Relaxed structures from a DFT study of these cases:
- the reaction O-H* + Mo(NtBu)2(NMe2)2 → O-Mo(NtBu)2(NMe2)* + HNMe2 (Mo(NtBu)2(NMe2)2 = bis(tert-butylimido)bis(dimethylamido)molybdenum) at a full inhibitor layer of acetic acid (bound by AcOH + OH* → C2H3O2* + H2O; 3.4 per nm²), less one molecule per cell, on amorphous SiO2 with 4.1 OH per nm²
- bis(tert-butylimido)bis(dimethylamido)molybdenum adsorbed on a full inhibitor layer of acetic acid (bound by AcOH + OH* → C2H3O2* + H2O; 3.4 per nm²), less one molecule per cell, on amorphous SiO2 with 4.1 OH per nm²
- the reaction [C2H3O2]* + Mo(NtBu)2(NMe2)2 → NMe2* + [C2H3O2]Mo(NtBu)2(NMe2) (Mo(NtBu)2(NMe2)2 = bis(tert-butylimido)bis(dimethylamido)molybdenum) at a full inhibitor layer of acetic acid (bound by AcOH + OH* → C2H3O2* + H2O; 3.4 per nm²), less one molecule per cell, on amorphous SiO2 with 4.1 OH per nm²
- the reaction O-H* + Mo(NtBu)2(NMe2)2 → O-Mo(NtBu)2(NMe2)* + HNMe2 (Mo(NtBu)2(NMe2)2 = bis(tert-butylimido)bis(dimethylamido)molybdenum) at a full inhibitor layer of acetic acid (bound by AcOH + OH* → C2H3O2* + H2O; 3.4 per nm²) on amorphous SiO2 with 4.1 OH per nm²
- bis(tert-butylimido)bis(dimethylamido)molybdenum adsorbed on a full inhibitor layer of acetic acid (bound by AcOH + OH* → C2H3O2* + H2O; 3.4 per nm²) on amorphous SiO2 with 4.1 OH per nm²
- the reaction [C2H3O2]* + Mo(NtBu)2(NMe2)2 → NMe2* + [C2H3O2]Mo(NtBu)2(NMe2) (Mo(NtBu)2(NMe2)2 = bis(tert-butylimido)bis(dimethylamido)molybdenum) at a full inhibitor layer of acetic acid (bound by AcOH + OH* → C2H3O2* + H2O; 3.4 per nm²) on amorphous SiO2 with 4.1 OH per nm²

They can include metastable forms and reference structures, such as a clean host or a free molecule. Learned potentials proposed many of the starting structures, and made any amorphous part.

A slab (C20H50MoN4O64Si29), relaxed in r2SCAN+rVV10 with the first 34 atoms held:
168
Lattice="12.0481 0 0 -0.1842 12.0409 0 0 0 30" pbc="T T F"
H 6.495 8.504 6
H 1.397 2.37 6.221
H 5.891 4.253 6.189
H 11.44 11.547 6.236
O 0.269 11.591 6.618
O 0.771 2.226 6.933
O 8.161 3.645 7.092
H 10.633 4.226 7.212
Si 6.606 3.958 7.436
Si 6.571 8.685 7.449
Si 0.771 0.764 7.654
O 7.192 10.182 7.744
H 2.94 4.14 7.884
Si 9.444 3.98 8.027
O 5.941 2.668 8.148
O 7.549 7.546 8.092
O 5.076 8.57 8.086
O 2.237 0.405 8.21
O 6.488 5.182 8.481
O 9.145 0.083 8.704
O 11.695 0.874 8.784
O 9.067 5.368 8.81
O 3.884 10.753 8.875
O 9.703 2.679 8.951
Si 7.654 6.183 8.968
Si 7.948 10.878 9.001
Si 3.326 0.06 9.346
Si 10.2 1.178 9.301
Si 4.285 9.267 9.312
O 8.806 9.659 9.647
O 2.968 8.441 9.835
O 6.863 11.426 10.101
O 5.329 9.28 10.562
O 2.308 11.819 10.685
Si 2.997 4.302 9.329
O 2.994 5.896 9.476
O 4.471 1.166 9.663
Si 5.349 2.525 9.655
O 4.366 3.751 9.985
O 1.789 3.583 10.136
O 7.316 6.465 10.521
Si 2.841 7.027 10.59
O 6.537 2.67 10.76
O 10.338 1.099 10.905
Si 9.209 9.488 11.215
O 1.413 6.787 11.321
O 10.694 10.02 11.48
O 11.743 3.277 11.572
O 4.135 7.041 11.588
Si 1.314 3.316 11.667
O 9.01 7.979 11.745
Si 7.113 11.49 11.708
O 9.051 3.182 11.755
Si 10.462 2.365 11.925
Si 4.971 8.408 11.923
Si 7.601 2.48 11.957
Si 7.671 7.089 11.962
Si 2.015 0.296 12.134
O 7.887 0.897 12.052
O 8.211 10.395 12.093
O 1.979 1.926 12.209
O 0.332 11.822 12.358
O 6.409 7.964 12.525
O 1.754 4.571 12.623
O 5.89 11.245 12.743
Si 1.221 6.104 12.796
Si 11.429 10.609 12.794
O 3.994 9.253 12.893
O 7.973 5.933 13.04
O 2.772 11.628 13.248
O 0.24 9.35 13.325
O 10.735 1.811 13.407
O 7.062 2.879 13.444
O 11.755 6.071 13.408
O 1.963 7.224 13.726
O 10.39 11.243 13.883
H 5.611 4.76 14.046
Si 3.359 10.292 13.968
H 5.129 6.422 14.329
Si 1.15 8.494 14.357
Si 5.899 11.375 14.378
Si 10.253 0.696 14.468
Si 8.55 5.711 14.531
O 9.215 4.242 14.588
O 8.682 1.024 14.719
Si 7.344 1.918 14.731
O 6.111 0.886 14.772
C 5.21 5.44 14.8
Si 11.281 6.527 14.905
O 9.698 6.82 14.872
O 2.257 9.536 14.886
O 7.162 10.488 14.958
O 4.545 10.745 14.951
H 4.228 5.108 15.129
O 0.075 7.836 15.39
H 9.481 3.891 15.459
O 1.594 4.987 15.561
H 2.244 0.652 15.712
O 7.414 5.945 15.679
O 11.022 0.808 15.882
H 9.442 9.552 15.862
C 6.137 5.528 15.968
O 7.229 2.773 16.131
O 11.492 5.36 16.066
H 3.292 7.231 16.138
C 7.625 10.578 16.238
C 0.667 4.826 16.317
H 5.464 8.46 16.429
H 8.127 8.522 16.387
H 10.635 1.444 16.496
H 4.39 1.232 16.589
C 8.596 9.494 16.55
H 1.023 11.547 16.589
C 1.949 0.292 16.71
O 9.29 2.917 16.995
O 7.268 11.451 16.99
O 5.847 5.309 17.109
H 1.46 1.136 17.221
C 8.087 2.813 17.167
C 3.087 7.444 17.198
H 2.009 7.53 17.326
C 5.176 8.596 17.486
N 2.911 11.859 17.452
C 4.122 0.832 17.574
C 0.706 4.076 17.603
N 3.739 8.662 17.621
H 8.937 9.584 17.577
H 11.899 3.403 17.675
H 1.644 3.536 17.692
H 3.45 6.576 17.767
H 5.638 9.519 17.839
H 11.259 8.33 17.924
H 5.024 0.414 18.02
H 5.598 7.753 18.052
H 10.985 10.875 18.068
H 3.783 1.676 18.198
H 0.613 4.794 18.422
C 7.412 2.736 18.483
H 6.605 3.47 18.509
Mo 2.913 10.206 18.519
H 6.961 1.744 18.571
N 1.228 9.786 18.785
C 11.398 8.303 19.006
C 11.127 10.802 19.147
H 0.001 7.46 19.248
H 8.123 2.899 19.287
H 10.43 8.143 19.487
C -0.013 9.613 19.491
H 11.586 11.731 19.491
H 10.15 10.695 19.628
N 3.869 10.562 19.947
H 6.324 11.517 20.146
H 5.374 0.701 20.744
H 5.942 9.075 20.677
C 0.229 9.557 21
C 5.664 11.786 20.975
H 0.902 8.732 21.243
C 4.597 10.699 21.173
H 0.691 10.485 21.338
C 5.273 9.359 21.491
H 11.337 9.414 21.539
H 4.52 8.577 21.603
H 6.266 11.903 21.879
H 3.138 12.025 22.072
C 3.652 11.093 22.313
H 5.85 9.428 22.416
H 2.903 10.315 22.465
H 4.206 11.229 23.244

A slab (C8H20O64Si29), relaxed in r2SCAN+rVV10 with the first 34 atoms held:
121
Lattice="12.0481 0 0 -0.1842 12.0409 0 0 0 27.5" pbc="T T F"
H 6.495 8.504 6
H 1.397 2.37 6.221
H 5.891 4.253 6.189
H 11.44 11.547 6.235
O 0.269 11.591 6.618
O 0.771 2.226 6.933
O 8.161 3.645 7.092
H 10.633 4.226 7.212
Si 6.606 3.958 7.436
Si 6.571 8.685 7.449
Si 0.771 0.764 7.654
O 7.192 10.182 7.743
H 2.94 4.14 7.884
Si 9.444 3.98 8.027
O 5.941 2.668 8.148
O 7.549 7.546 8.092
O 5.076 8.57 8.086
O 2.237 0.405 8.21
O 6.488 5.182 8.481
O 9.145 0.083 8.704
O 11.695 0.874 8.784
O 9.067 5.368 8.81
O 3.884 10.753 8.875
O 9.703 2.679 8.951
Si 7.654 6.183 8.968
Si 7.948 10.878 9
Si 3.326 0.06 9.347
Si 10.2 1.178 9.301
Si 4.285 9.267 9.312
O 8.806 9.659 9.647
O 2.968 8.441 9.835
O 6.863 11.426 10.101
O 5.329 9.28 10.562
O 2.308 11.819 10.685
Si 3.001 4.298 9.326
O 3.007 5.893 9.468
O 4.472 1.163 9.662
Si 5.351 2.522 9.655
O 4.368 3.746 9.988
O 1.789 3.578 10.127
O 7.315 6.459 10.523
Si 2.845 7.023 10.58
O 6.539 2.662 10.758
O 10.339 1.102 10.906
Si 9.201 9.485 11.218
O 1.411 6.778 11.295
O 10.685 10.015 11.494
O 11.742 3.281 11.569
O 4.134 7.04 11.585
Si 1.313 3.313 11.657
O 9.008 7.974 11.743
Si 7.106 11.491 11.712
O 9.047 3.182 11.758
Si 10.46 2.369 11.924
Si 4.971 8.406 11.92
Si 7.599 2.474 11.959
Si 7.67 7.085 11.963
Si 2.006 0.291 12.133
O 7.897 0.893 12.051
O 8.194 10.384 12.094
O 1.97 1.921 12.207
O 0.324 11.814 12.354
O 6.408 7.961 12.522
O 1.764 4.569 12.605
Si 1.228 6.102 12.774
Si 11.416 10.61 12.806
O 5.881 11.269 12.752
O 4 9.256 12.889
O 7.973 5.938 13.049
O 2.752 11.618 13.254
O 10.735 1.82 13.409
O 7.043 2.868 13.439
O 11.763 6.065 13.382
O 0.216 9.355 13.365
O 1.967 7.234 13.691
O 10.375 11.259 13.884
Si 3.355 10.286 13.965
H 5.603 4.772 14.098
H 5.207 6.472 14.252
Si 1.15 8.48 14.359
Si 5.89 11.384 14.392
Si 10.244 0.711 14.473
Si 8.557 5.699 14.533
O 9.198 4.218 14.571
O 8.674 1.044 14.728
Si 7.331 1.93 14.743
O 6.105 0.89 14.81
C 5.224 5.524 14.793
Si 11.308 6.486 14.894
O 9.726 6.783 14.883
O 2.266 9.515 14.893
O 7.152 10.486 14.95
O 4.53 10.752 14.957
H 4.219 5.269 15.119
H 9.505 3.88 15.432
O 0.106 7.784 15.401
O 1.634 5 15.479
O 7.44 5.939 15.697
H 9.435 9.554 15.708
O 11.017 0.83 15.887
O 11.518 5.25 15.987
C 6.126 5.652 15.975
O 7.207 2.815 16.127
C 0.686 4.668 16.149
C 7.649 10.58 16.221
H 8.203 8.548 16.44
H 10.584 1.43 16.509
C 8.673 9.533 16.487
H 0.521 2.641 16.662
O 9.272 2.911 16.995
O 7.276 11.427 16.991
O 5.789 5.566 17.121
C 8.064 2.896 17.161
C 0.696 3.59 17.177
H 9.118 9.687 17.465
H 1.678 3.54 17.639
H 11.958 3.729 17.915
C 7.379 3.006 18.47
H 6.752 3.9 18.452
H 6.72 2.146 18.598
H 8.107 3.06 19.274

A slab (C8H20O64Si29), relaxed in r2SCAN+rVV10 with the first 34 atoms held:
121
Lattice="12.0481 0 0 -0.1842 12.0409 0 0 0 27.5" pbc="T T F"
H 6.495 8.504 6
H 1.397 2.37 6.221
H 5.891 4.253 6.189
H 11.44 11.547 6.235
O 0.269 11.591 6.618
O 0.771 2.226 6.933
O 8.161 3.645 7.092
H 10.633 4.226 7.212
Si 6.606 3.958 7.436
Si 6.571 8.685 7.449
Si 0.771 0.764 7.654
O 7.192 10.182 7.743
H 2.94 4.14 7.884
Si 9.444 3.98 8.027
O 5.941 2.668 8.148
O 7.549 7.546 8.092
O 5.076 8.57 8.086
O 2.237 0.405 8.21
O 6.488 5.182 8.481
O 9.145 0.083 8.704
O 11.695 0.874 8.784
O 9.067 5.368 8.81
O 3.884 10.753 8.875
O 9.703 2.679 8.951
Si 7.654 6.183 8.968
Si 7.948 10.878 9
Si 3.326 0.06 9.347
Si 10.2 1.178 9.301
Si 4.285 9.267 9.312
O 8.806 9.659 9.647
O 2.968 8.441 9.835
O 6.863 11.426 10.101
O 5.329 9.28 10.562
O 2.308 11.819 10.685
Si 3.001 4.3 9.329
O 2.992 5.894 9.476
O 4.469 1.166 9.663
Si 5.354 2.522 9.659
O 4.372 3.751 9.985
O 1.793 3.58 10.137
O 7.307 6.472 10.511
Si 2.843 7.026 10.59
O 6.531 2.647 10.778
O 10.335 1.099 10.906
Si 9.208 9.489 11.211
O 1.412 6.788 11.319
O 10.695 10.024 11.472
O 11.737 3.275 11.562
O 4.137 7.038 11.584
Si 1.308 3.317 11.664
O 9.023 7.979 11.727
Si 7.112 11.49 11.712
O 9.04 3.181 11.759
Si 10.451 2.371 11.918
Si 7.688 7.083 11.947
Si 4.986 8.395 11.923
Si 7.594 2.471 11.983
Si 2.012 0.297 12.132
O 7.902 0.888 12.076
O 8.205 10.387 12.092
O 1.972 1.927 12.213
O 0.327 11.829 12.364
O 6.425 7.95 12.519
O 1.734 4.571 12.624
Si 1.211 6.107 12.793
Si 11.417 10.615 12.786
O 5.887 11.257 12.752
O 4.006 9.249 12.889
O 8.059 5.911 12.978
O 0.228 9.368 13.348
O 2.757 11.62 13.254
O 10.719 1.83 13.407
O 11.746 6.085 13.41
O 7.073 2.861 13.473
O 1.957 7.227 13.722
O 10.367 11.256 13.864
Si 3.365 10.284 13.956
Si 1.146 8.491 14.357
Si 5.905 11.374 14.39
Si 10.264 0.714 14.474
Si 8.522 5.762 14.513
O 9.095 4.28 14.727
O 6.153 0.87 14.818
O 8.724 1.063 14.83
Si 7.359 1.941 14.789
Si 11.273 6.53 14.913
O 9.691 6.844 14.882
O 2.265 9.528 14.89
O 7.177 10.471 14.938
O 4.538 10.749 14.954
O 7.144 6.186 15.333
O 0.083 7.832 15.404
H 9.346 3.974 15.628
O 1.563 4.947 15.571
H 9.513 9.784 15.786
O 11.092 0.844 15.864
H 11.886 0.314 15.953
O 11.455 5.328 16.034
O 7.198 2.789 16.183
C 0.587 4.69 16.234
C 7.575 10.531 16.241
H 8.406 8.587 16.395
C 8.723 9.624 16.519
H 4.835 6 16.559
C 6.955 6.103 16.667
H 5.471 7.623 16.719
H 11.845 2.895 17.014
O 7.028 11.247 17.043
O 9.234 3.055 17.093
C 5.6 6.595 17.062
C 8.06 2.809 17.236
C 0.499 3.674 17.318
O 7.805 5.681 17.413
H 1.48 3.25 17.509
H 9.084 9.783 17.53
H 5.479 6.539 18.139
H 0.085 4.129 18.218
H 7.089 1.443 18.493
C 7.39 2.494 18.523
H 6.486 3.093 18.621
H 8.065 2.673 19.354

A slab (C20H50MoN4O64Si29), relaxed in r2SCAN+rVV10 with the first 34 atoms held:
168
Lattice="12.0481 0 0 -0.1842 12.0409 0 0 0 30" pbc="T T F"
H 6.495 8.504 6
H 1.397 2.37 6.221
H 5.891 4.253 6.189
H 11.44 11.547 6.235
O 0.269 11.591 6.618
O 0.771 2.226 6.933
O 8.161 3.645 7.092
H 10.633 4.226 7.212
Si 6.606 3.958 7.436
Si 6.571 8.685 7.449
Si 0.771 0.764 7.654
O 7.192 10.182 7.744
H 2.94 4.14 7.884
Si 9.444 3.98 8.027
O 5.941 2.668 8.148
O 7.549 7.546 8.092
O 5.076 8.57 8.086
O 2.237 0.405 8.21
O 6.488 5.182 8.481
O 9.145 0.083 8.704
O 11.695 0.874 8.784
O 9.067 5.368 8.81
O 3.884 10.753 8.875
O 9.703 2.679 8.951
Si 7.654 6.183 8.968
Si 7.948 10.878 9.001
Si 3.326 0.06 9.346
Si 10.2 1.178 9.301
Si 4.285 9.267 9.312
O 8.806 9.659 9.647
O 2.968 8.441 9.835
O 6.863 11.426 10.101
O 5.329 9.28 10.562
O 2.308 11.819 10.685
Si 3.004 4.292 9.331
O 2.977 5.886 9.488
O 4.468 1.166 9.662
Si 5.359 2.518 9.663
O 4.377 3.75 9.987
O 1.796 3.569 10.136
O 7.282 6.477 10.506
Si 2.834 7.029 10.587
O 6.529 2.628 10.792
O 10.331 1.091 10.904
Si 9.195 9.476 11.22
O 1.393 6.824 11.311
O 10.664 10.031 11.51
O 11.731 3.262 11.555
O 4.124 7.034 11.588
Si 1.295 3.31 11.657
O 9.002 7.956 11.731
Si 7.103 11.47 11.713
O 9.04 3.161 11.76
Si 10.452 2.345 11.941
Si 7.651 7.084 11.946
Si 4.963 8.405 11.916
Si 7.604 2.438 11.99
Si 1.992 0.297 12.125
O 7.909 0.857 12.086
O 8.167 10.345 12.096
O 1.982 1.933 12.221
O 0.299 11.86 12.334
O 6.394 7.958 12.527
O 1.718 4.589 12.605
O 5.868 11.235 12.74
Si 1.167 6.119 12.761
Si 11.397 10.653 12.814
O 3.959 9.249 12.861
O 7.925 5.89 12.989
O 0.285 9.407 13.279
O 2.72 11.619 13.267
O 10.732 1.825 13.42
O 11.708 6.065 13.379
O 7.086 2.808 13.486
O 1.903 7.183 13.763
O 10.386 11.281 13.916
Si 3.343 10.276 13.952
H 5.615 4.63 14.09
H 5.101 6.308 14.132
Si 1.115 8.512 14.334
Si 5.926 11.306 14.382
Si 8.497 5.712 14.484
Si 10.391 0.755 14.604
H 2.248 3.239 14.615
O 9.17 4.262 14.632
C 5.184 5.401 14.732
O 6.229 0.79 14.833
Si 7.412 1.886 14.805
O 9.625 6.858 14.772
O 8.802 1.089 14.917
Si 11.207 6.561 14.857
O 2.265 9.499 14.891
O 7.173 10.359 14.9
O 4.537 10.716 14.931
H 1.488 0.934 15.105
H 3.812 1.507 15.077
H 0.539 3.029 15.08
H 4.198 5.1 15.079
O -0.021 7.895 15.321
C 1.57 2.942 15.419
H 9.309 3.939 15.556
O 7.358 6.008 15.622
N 1.834 1.554 15.832
O 11.316 0.918 15.853
C 6.066 5.659 15.911
C 3.272 1.327 16.01
O 11.55 5.398 15.955
H 9.428 9.596 15.959
O 7.086 2.803 16.132
C 7.451 10.325 16.241
H 3.452 0.309 16.348
H 1.707 3.597 16.278
H 8.227 8.363 16.293
C 8.546 9.371 16.562
H 3.645 2.013 16.766
O 6.835 10.999 17.027
O 8.957 3.499 17.148
O 5.722 5.618 17.058
C 7.8 3.142 17.225
C 11.338 5.366 17.313
H 9.347 6.094 17.493
H 10.575 7.363 17.499
H 0.758 8.701 17.462
H 2.977 9.934 17.454
Mo 0.485 1.002 17.601
H 8.777 9.42 17.622
H 9.902 11.541 17.66
C 10.347 6.353 17.845
H 3.56 3.731 17.859
N 0.729 11.357 17.855
H 8.884 0.733 18.044
O 11.925 4.558 17.971
H 6.053 3.565 18.332
C 9.795 0.237 18.406
C 7.003 3.049 18.476
H 2.142 4.588 18.481
C 0.589 9.03 18.486
C 2.794 10.227 18.49
N 10.865 1.173 18.638
N 1.521 1.975 18.622
H 11.562 9.147 18.639
H 6.783 1.996 18.67
C 1.291 10.366 18.747
H 3.303 11.173 18.675
H 4.151 1.41 18.845
C 2.98 3.951 18.757
H 10.363 6.322 18.931
H 3.228 9.467 19.144
H 0.958 8.259 19.167
H 7.551 3.476 19.31
H 9.342 11.746 19.334
C 2.478 2.672 19.443
H 3.633 4.504 19.437
H 9.613 2.575 19.571
C 10.574 2.069 19.729
C 3.674 1.764 19.761
H 11.338 2.833 19.808
C 1.023 10.789 20.196
H 3.365 0.895 20.341
H 4.415 2.319 20.343
H -0.052 10.864 20.372
H 1.463 11.765 20.396
H 1.006 3.804 20.568
H 10.505 1.521 20.684
C 1.784 3.065 20.756
H 1.444 10.056 20.889
H 1.334 2.191 21.231
H 2.517 3.499 21.44

A slab (C18H43MoN3O64Si29), relaxed in r2SCAN+rVV10 with the first 34 atoms held:
158
Lattice="12.0481 0 0 -0.1842 12.0409 0 0 0 30" pbc="T T F"
H 6.495 8.504 6
H 1.397 2.37 6.221
H 5.891 4.253 6.189
H 11.44 11.547 6.235
O 0.269 11.591 6.618
O 0.771 2.226 6.933
O 8.161 3.645 7.092
H 10.633 4.226 7.212
Si 6.606 3.958 7.436
Si 6.571 8.685 7.449
Si 0.771 0.764 7.654
O 7.192 10.182 7.744
H 2.94 4.14 7.884
Si 9.444 3.98 8.027
O 5.941 2.668 8.148
O 7.549 7.546 8.092
O 5.076 8.57 8.086
O 2.237 0.405 8.21
O 6.488 5.182 8.481
O 9.145 0.083 8.704
O 11.695 0.874 8.784
O 9.067 5.368 8.81
O 3.884 10.753 8.875
O 9.703 2.679 8.951
Si 7.654 6.183 8.968
Si 7.948 10.878 9.001
Si 3.326 0.06 9.346
Si 10.2 1.178 9.301
Si 4.285 9.267 9.312
O 8.806 9.659 9.647
O 2.968 8.441 9.835
O 6.863 11.426 10.101
O 5.329 9.28 10.562
O 2.308 11.819 10.685
Si 3 4.299 9.332
O 2.995 5.894 9.477
O 4.471 1.165 9.662
Si 5.355 2.521 9.66
O 4.371 3.749 9.986
O 1.791 3.601 10.157
O 7.306 6.467 10.518
Si 2.849 7.027 10.588
O 6.534 2.653 10.777
O 10.333 1.092 10.905
Si 9.213 9.476 11.209
O 1.418 6.803 11.324
O 10.702 10.006 11.447
O 11.739 3.263 11.578
O 4.14 7.035 11.587
Si 1.305 3.315 11.681
O 9.015 7.965 11.74
Si 7.114 11.473 11.712
O 9.049 3.163 11.765
Si 10.46 2.345 11.942
Si 4.974 8.407 11.917
Si 7.601 2.461 11.978
Si 7.668 7.088 11.958
Si 2.01 0.302 12.131
O 7.886 0.877 12.076
O 8.21 10.374 12.088
O 1.989 1.933 12.216
O 0.322 11.841 12.336
O 6.412 7.974 12.521
O 1.724 4.575 12.652
O 5.894 11.214 12.75
Si 1.19 6.112 12.781
Si 11.426 10.615 12.758
O 3.977 9.246 12.872
O 7.941 5.924 13.036
O 0.29 9.369 13.251
O 2.761 11.632 13.254
O 10.74 1.794 13.419
O 11.724 6.088 13.384
O 7.078 2.852 13.471
O 1.926 7.18 13.778
O 10.358 11.222 13.825
Si 3.357 10.289 13.948
H 5.489 5.046 14.054
Si 1.133 8.512 14.33
H 5.25 6.747 14.416
Si 5.916 11.338 14.388
Si 10.305 0.671 14.501
Si 8.555 5.701 14.51
O 9.263 4.258 14.567
O 6.153 0.842 14.793
O 8.734 1.027 14.797
Si 7.375 1.89 14.761
C 5.199 5.744 14.843
O 9.669 6.854 14.827
Si 11.256 6.568 14.876
O 2.262 9.524 14.87
O 4.545 10.717 14.944
H 3.007 1.965 15.02
O 7.179 10.444 14.96
H 4.189 5.536 15.181
O 0.005 7.92 15.343
H 9.46 3.879 15.452
H 2.536 3.574 15.603
H 4.234 3.047 15.701
O 7.457 5.904 15.702
O 11.124 0.726 15.85
C 3.195 2.722 15.784
H 9.576 9.814 15.828
O 11.647 5.435 15.984
C 6.144 5.662 15.997
O 7.175 2.771 16.135
C 7.63 10.556 16.246
H 8.427 8.593 16.329
C 8.754 9.617 16.52
H 3.593 0.135 16.717
O 9.184 3.204 17.025
O 7.147 11.334 17.028
O 5.837 5.452 17.136
C 2.945 2.148 17.183
C 8.003 2.97 17.179
H 1.912 9.035 17.239
H 4.884 1.192 17.288
N 1.554 1.776 17.269
C 11.789 5.686 17.336
C 3.833 0.929 17.424
Mo 0.157 0.759 17.48
H 10.017 6.867 17.547
H 9.09 9.727 17.547
H 9.828 5.164 17.927
O 0.812 5.592 17.856
C 10.504 6.015 18.025
H 11.6 8.707 17.991
H 2.937 10.257 17.994
N 0.399 11.195 18.037
H 2.55 4.075 18.102
C 3.207 3.22 18.246
H 4.237 3.568 18.166
C 2.176 9.502 18.184
H 3.689 0.547 18.436
C 7.306 2.903 18.488
H 6.474 3.607 18.473
H 6.896 1.899 18.618
H 2.595 8.734 18.838
C 0.939 10.122 18.837
N 11.25 1.548 18.973
C 11.904 9.049 18.982
H 0.212 3.379 19.077
H 10.69 6.235 19.072
H 3.044 2.809 19.245
H 9.896 11.852 19.167
H 7.992 3.144 19.295
H 0.242 8.194 19.54
H 11.03 9.448 19.501
C 11.507 2.816 19.621
C 10.272 0.75 19.686
H 10.586 3.411 19.665
H 9.321 1.288 19.764
H 2.078 11.457 20.108
C 1.307 10.693 20.212
H 10.613 0.522 20.706
H 11.854 2.663 20.653
H 0.434 11.146 20.684
H 1.685 9.899 20.861

A slab (C8H20O64Si29), relaxed in r2SCAN+rVV10 with the first 34 atoms held:
121
Lattice="12.0481 0 0 -0.1842 12.0409 0 0 0 27.5" pbc="T T F"
H 6.495 8.504 6
H 1.397 2.37 6.221
H 5.891 4.253 6.189
H 11.44 11.547 6.235
O 0.269 11.591 6.618
O 0.771 2.226 6.933
O 8.161 3.645 7.092
H 10.633 4.226 7.212
Si 6.606 3.958 7.436
Si 6.571 8.685 7.449
Si 0.771 0.764 7.654
O 7.192 10.182 7.743
H 2.94 4.14 7.884
Si 9.444 3.98 8.027
O 5.941 2.668 8.148
O 7.549 7.546 8.092
O 5.076 8.57 8.086
O 2.237 0.405 8.21
O 6.488 5.182 8.481
O 9.145 0.083 8.704
O 11.695 0.874 8.784
O 9.067 5.368 8.81
O 3.884 10.753 8.875
O 9.703 2.679 8.951
Si 7.654 6.183 8.968
Si 7.948 10.878 9
Si 3.326 0.06 9.347
Si 10.2 1.178 9.301
Si 4.285 9.267 9.312
O 8.806 9.659 9.647
O 2.968 8.441 9.835
O 6.863 11.426 10.101
O 5.329 9.28 10.562
O 2.308 11.819 10.685
Si 3.007 4.298 9.332
O 3.014 5.893 9.472
O 4.477 1.163 9.666
Si 5.362 2.519 9.663
O 4.375 3.743 9.991
O 1.796 3.598 10.155
O 7.302 6.468 10.516
Si 2.855 7.025 10.582
O 6.551 2.668 10.777
O 10.325 1.075 10.903
Si 9.206 9.478 11.214
O 1.418 6.793 11.298
O 10.695 10.001 11.472
O 11.743 3.234 11.574
O 4.139 7.04 11.588
Si 1.312 3.307 11.678
O 9.008 7.966 11.733
Si 7.102 11.47 11.715
Si 10.484 2.302 11.947
O 9.071 3.154 11.865
Si 4.965 8.416 11.923
O 7.907 0.871 12.029
Si 7.594 2.441 11.994
Si 7.657 7.099 11.955
Si 2.007 0.289 12.135
O 8.198 10.372 12.093
O 1.989 1.923 12.218
O 0.314 11.83 12.32
O 6.404 7.983 12.521
O 1.704 4.571 12.646
Si 1.176 6.115 12.757
Si 11.444 10.594 12.775
O 5.883 11.262 12.762
O 3.972 9.255 12.876
O 7.929 5.945 13.037
O 11.7 6.127 13.325
O 0.303 9.352 13.272
O 2.732 11.608 13.265
O 10.751 1.769 13.433
O 7.07 2.817 13.486
H 9.273 3.888 13.704
O 1.933 7.16 13.758
O 10.41 11.207 13.873
H 5.254 6.24 13.964
Si 3.343 10.276 13.972
H 5.625 4.543 14.196
Si 1.14 8.475 14.35
Si 5.898 11.349 14.411
Si 10.256 0.643 14.498
Si 8.511 5.737 14.536
O 9.197 4.268 14.59
O 8.676 0.962 14.692
C 5.219 5.426 14.689
Si 7.355 1.875 14.809
O 9.674 6.83 14.844
O 6.116 0.849 14.852
Si 11.253 6.528 14.859
O 2.266 9.488 14.898
O 7.151 10.421 14.935
H 4.19 5.255 14.993
O 4.523 10.729 14.956
O 0.024 7.853 15.352
O 7.38 5.962 15.675
H 9.411 9.507 15.748
O 11.749 5.274 15.795
O 10.993 0.759 15.918
C 6.032 5.791 15.889
O 7.265 2.815 16.143
C 7.588 10.487 16.239
H 8.202 8.479 16.492
C 8.644 9.478 16.521
H 10.455 1.255 16.561
H 0.094 2.945 16.848
C 11.164 4.826 16.947
O 5.602 5.965 16.989
O 7.13 11.284 17.012
C 8.07 2.838 17.247
O 9.126 2.259 17.291
O 10.136 5.292 17.358
H 9.073 9.657 17.502
C 11.967 3.74 17.575
H 0.896 4.137 17.856
H 7.552 4.714 18.045
C 7.495 3.664 18.339
H 11.449 3.351 18.444
H 6.442 3.428 18.481
H 8.065 3.512 19.249
